Relaxed structures: Fm-3m Pt(111) on Cmc21 WP2(111)

10 cells of Pt(111) on 2 of WP2(111), with [01-1] along [1-10]; the film is strained by +4.3% and −3.4% in the plane and −0.5% along its normal. The learned potential PET-MAD placed the film on the substrate, for up to three pairs of terminations. DFT then relaxed up to 6 Å on each side of the interface, with the rest of the substrate held and the rest of the film rigid, and the same atoms of each slab alone.

The interface (P40Pt60W20), relaxed in r2SCAN+rVV10:
120
Lattice="5.7933 0 0 1.7363 11.6667 0 0 0 38.4" pbc="T T F"
P 1.507 3.591 6.894
P 2.375 9.424 6.894
P 0.135 0.862 7.087
P 1.003 6.695 7.087
P 2.982 1.994 7.184
P 3.85 7.828 7.184
W 3.012 5.477 7.264
W 3.88 11.31 7.264
W 5.137 3.038 7.914
W 6.005 8.871 7.914
P 5.291 5.47 8.075
P 6.159 11.303 8.075
P 2.335 5.185 9.447
P 3.203 11.018 9.447
W 3.096 1.232 9.625
W 3.964 7.066 9.625
P 0.88 2.396 9.652
P 1.748 8.229 9.652
P 3.748 3.61 9.884
P 4.617 9.443 9.884
W 5.935 4.634 10.451
W 6.803 10.467 10.451
P 5.256 1.25 10.812
P 6.124 7.083 10.812
P 2.339 0.892 11.987
P 3.207 6.725 11.987
W 3.925 2.795 12.223
P 1.718 3.965 12.242
W 4.793 8.629 12.223
P 2.587 9.799 12.242
P 4.614 5.174 12.468
P 5.482 11.008 12.468
W 0.132 0.378 13.038
W 1 6.212 13.038
P 6.114 2.828 13.421
P 6.983 8.656 13.422
P 3.197 2.499 14.596
P 4.071 8.327 14.605
W 4.796 4.389 14.823
W 5.666 10.221 14.824
P 3.465 11.403 14.846
P 2.594 5.569 14.85
P 4.607 0.939 15.081
P 5.476 6.764 15.097
W 0.992 1.975 15.616
W 1.857 7.801 15.641
P 1.173 4.415 15.983
P 2.038 10.24 15.971
P 4.101 4.084 17.323
P 4.975 9.916 17.311
W 4.792 0.163 17.366
P 2.644 1.388 17.436
W 5.669 5.997 17.387
P 3.516 7.213 17.467
P 5.464 2.479 17.828
P 6.322 8.327 17.835
W 1.851 3.601 18.182
W 2.717 9.436 18.177
P 1.171 0.128 18.351
P 2.021 5.954 18.464
Pt 4.41 4.988 19.986
Pt 5.886 7.384 19.979
Pt 5.722 2.65 20.148
Pt 3.043 7.396 20.073
Pt 4.259 0.335 20.202
Pt 4.509 9.726 20.228
Pt 2.864 2.623 20.385
Pt 1.417 4.964 20.433
Pt 1.579 9.717 20.445
Pt 1.34 0.353 20.528
Pt 4.306 3.447 22.521
Pt 2.909 5.765 22.522
Pt 5.719 5.765 22.494
Pt 1.439 8.031 22.547
Pt 4.363 8.076 22.47
Pt 5.626 1.09 22.641
Pt 1.361 3.401 22.632
Pt 5.849 10.407 22.614
Pt 2.804 1.093 22.666
Pt 2.984 10.385 22.691
Pt 2.828 4.16 24.823
Pt 5.702 4.159 24.813
Pt 1.401 6.454 24.792
Pt 4.306 6.476 24.795
Pt 2.897 8.767 24.838
Pt 5.787 8.777 24.813
Pt 1.301 1.816 24.865
Pt 4.208 1.838 24.857
Pt 4.418 11.136 24.871
Pt 7.303 11.127 24.863
Pt 1.251 0.209 27.061
Pt 4.147 0.209 27.061
Pt 2.757 2.542 27.061
Pt 5.653 2.542 27.061
Pt 1.366 4.876 27.061
Pt 4.263 4.876 27.061
Pt 2.872 7.209 27.061
Pt 5.769 7.209 27.061
Pt 1.481 9.542 27.061
Pt 4.378 9.542 27.061
Pt 2.716 0.93 29.291
Pt 5.613 0.93 29.291
Pt 1.326 3.263 29.291
Pt 4.222 3.263 29.291
Pt 2.832 5.596 29.291
Pt 5.728 5.596 29.291
Pt 1.441 7.93 29.291
Pt 4.337 7.93 29.291
Pt 2.947 10.263 29.291
Pt 5.843 10.263 29.291
Pt 1.287 1.645 31.556
Pt 4.184 1.645 31.556
Pt 2.793 3.978 31.556
Pt 5.689 3.978 31.556
Pt 1.402 6.311 31.556
Pt 4.299 6.311 31.556
Pt 2.908 8.645 31.556
Pt 5.805 8.645 31.556
Pt 4.414 10.978 31.556
Pt 7.311 10.978 31.556

The strained slab of Fm-3m Pt(111) alone (Pt60), relaxed in r2SCAN+rVV10:
60
Lattice="5.7933 0 0 1.7363 11.6667 0 0 0 25.6" pbc="T T F"
Pt 1.262 0.341 7.212
Pt 4.158 0.34 7.212
Pt 2.769 2.674 7.212
Pt 5.663 2.673 7.212
Pt 1.377 5.007 7.212
Pt 4.274 5.007 7.212
Pt 2.884 7.341 7.212
Pt 5.779 7.34 7.212
Pt 1.491 9.674 7.212
Pt 4.389 9.674 7.212
Pt 2.711 1.042 9.477
Pt 5.608 1.042 9.477
Pt 1.321 3.375 9.477
Pt 4.217 3.375 9.478
Pt 2.827 5.709 9.477
Pt 5.723 5.709 9.478
Pt 1.436 8.042 9.477
Pt 4.333 8.042 9.478
Pt 2.942 10.375 9.477
Pt 5.838 10.376 9.478
Pt 1.268 1.771 11.699
Pt 4.165 1.77 11.699
Pt 2.774 4.104 11.699
Pt 5.671 4.104 11.699
Pt 1.384 6.438 11.699
Pt 4.28 6.437 11.699
Pt 2.89 8.771 11.699
Pt 5.787 8.771 11.699
Pt 4.395 11.104 11.699
Pt 7.293 11.104 11.699
Pt 1.226 0.17 13.915
Pt 4.122 0.17 13.915
Pt 2.732 2.503 13.915
Pt 5.628 2.503 13.915
Pt 1.341 4.836 13.915
Pt 4.238 4.836 13.915
Pt 2.847 7.17 13.915
Pt 5.744 7.17 13.915
Pt 1.456 9.503 13.915
Pt 4.353 9.503 13.915
Pt 2.691 0.89 16.145
Pt 5.588 0.89 16.145
Pt 1.301 3.224 16.145
Pt 4.197 3.224 16.145
Pt 2.807 5.557 16.145
Pt 5.703 5.557 16.145
Pt 1.416 7.891 16.145
Pt 4.312 7.891 16.145
Pt 2.922 10.224 16.145
Pt 5.818 10.224 16.145
Pt 1.262 1.605 18.41
Pt 4.159 1.605 18.41
Pt 2.768 3.939 18.41
Pt 5.665 3.939 18.41
Pt 1.377 6.272 18.41
Pt 4.274 6.272 18.41
Pt 2.883 8.605 18.41
Pt 5.78 8.605 18.41
Pt 4.389 10.939 18.41
Pt 7.286 10.939 18.41
